Relaxed structures: Pb2CdO2I2

In Pb2CdO2I2, every Cd atom was replaced by Zn or Hg. Each began in the structure of Pb2CdO2I2, and the atoms and the lattice relaxed within its symmetry.

Pb2ZnO2I2 (C2/m), relaxed in rVV10 (our DFT code):
{"group": "C2/m", "cell": {"a": 11.923, "b": 4.098, "c": 8.41, "beta": 121.71}, "sites": [["I", "4i", 0.0708, 0.5, 0.3303], ["O", "4i", 0.1758, 0, 0.0553], ["Pb", "4i", 0.1957, 0, 0.7836], ["Zn", "2a", 0, 0, 0]]}

Pb2ZnO2I2 (C2/m), relaxed in LDA (CP2K):
{"group": "C2/m", "cell": {"a": 11.664, "b": 3.947, "c": 8.075, "beta": 121.8}, "sites": [["I", "4i", 0.0692, 0.5, 0.3208], ["O", "4i", 0.1789, 0, 0.0564], ["Pb", "4i", 0.1939, 0, 0.7825], ["Zn", "2a", 0, 0, 0]]}

Pb2HgO2I2 (C2/m), relaxed in rVV10 (our DFT code):
{"group": "C2/m", "cell": {"a": 12.324, "b": 4.149, "c": 8.684, "beta": 122.98}, "sites": [["Hg", "2a", 0, 0, 0], ["I", "4i", 0.076, 0.5, 0.3478], ["O", "4i", 0.1901, 0, 0.0586], ["Pb", "4i", 0.1897, 0, 0.781]]}

Pb2HgO2I2 (C2/m), relaxed in LDA (CP2K):
{"group": "C2/m", "cell": {"a": 12.01, "b": 4.016, "c": 8.419, "beta": 123.37}, "sites": [["Hg", "2a", 0, 0, 0], ["I", "4i", 0.0743, 0.5, 0.3426], ["O", "4i", 0.1921, 0, 0.0581], ["Pb", "4i", 0.1879, 0, 0.7816]]}

Pb2ZnO2I2 (C2/m), held on the lattice of Pb2CdO2I2, relaxed in r2SCAN+rVV10 (our DFT code):
{"group": "C2/m", "cell": {"a": 12.536, "b": 4.02, "c": 8.35, "beta": 122.31}, "sites": [["I", "4i", 0.0648, 0.5, 0.3075], ["O", "4i", 0.1737, 0, 0.0518], ["Pb", "4i", 0.2022, 0, 0.7931], ["Zn", "2a", 0, 0, 0]]}

Pb2ZnO2I2 (C2/m), held on the lattice of Pb2CdO2I2, relaxed in rVV10 (our DFT code):
{"group": "C2/m", "cell": {"a": 12.675, "b": 4.089, "c": 8.417, "beta": 122.31}, "sites": [["I", "4i", 0.0667, 0.5, 0.3214], ["O", "4i", 0.1714, 0, 0.0525], ["Pb", "4i", 0.2028, 0, 0.7886], ["Zn", "2a", 0, 0, 0]]}

Pb2ZnO2I2 (C2/m), held on the lattice of Pb2CdO2I2, relaxed in LDA (CP2K):
{"group": "C2/m", "cell": {"a": 12.36, "b": 3.956, "c": 8.2, "beta": 122.48}, "sites": [["I", "4i", 0.0648, 0.5, 0.3066], ["O", "4i", 0.176, 0, 0.0533], ["Pb", "4i", 0.1996, 0, 0.7904], ["Zn", "2a", 0, 0, 0]]}
